Relaxed surfaces of KSc2Te4 (P2/m)

Miller indices refer to the conventional cell with roughly a = 7.0 Å, b = 4.1 Å, c = 9.0 Å, beta = 105.5°. A slab's termination, or an adsorbate's site, needn't be the most stable one. Unless it was free, the lattice is the bulk crystal's, which may come from another functional.

A (001) slab (4 K, 8 Sc and 16 Te atoms), relaxed in r2SCAN:
28
Lattice="6.963 0 0 0 8.2233 0 0 0 33.0261" pbc="T T F"
K 1.199 2.056 8.138
Te 5.749 2.056 10.412
Te 2.359 4.165 10.413
Te 5.833 6.167 10.381
Te 2.359 8.17 10.413
Sc 0.003 4.124 12.141
Sc 0.003 8.211 12.141
Sc 3.443 2.056 12.153
Sc 3.513 6.167 12.162
Te 4.618 0.013 13.884
Te 1.14 2.056 13.887
Te 4.618 4.098 13.884
Te 1.174 6.167 13.89
K 5.732 2.056 16.527
K 5.745 6.167 16.499
Te 3.339 2.056 19.136
Te 6.858 4.125 19.142
Te 3.373 6.167 19.139
Te 6.858 8.21 19.142
Sc 4.511 0.012 20.886
Sc 1 2.056 20.864
Sc 4.511 4.1 20.886
Sc 1.07 6.167 20.873
Te 2.155 0.054 22.613
Te 5.644 2.056 22.645
Te 2.155 4.058 22.613
Te 5.728 6.167 22.614
K 3.314 6.167 24.888

A (001) slab (2 K, 4 Sc and 8 Te atoms), relaxed in r2SCAN with the first 5 atoms held:
14
Lattice="4.1116 0 0 0 6.963 0 0 0 30.4037" pbc="T T F"
K 2.056 5.738 13.891
Te 2.056 3.35 16.513
Te 0 6.864 16.52
Sc 2.056 1.032 18.257
Sc 0 4.513 18.257
Te 0 2.339 7.79
Te 2.056 5.833 7.803
Sc 2.056 3.484 9.534
Sc 0 0.017 9.552
Te 2.056 1.182 11.305
Te 0 4.616 11.287
Te 0 2.126 19.986
Te 2.056 5.709 20.012
K 2.056 3.311 22.152
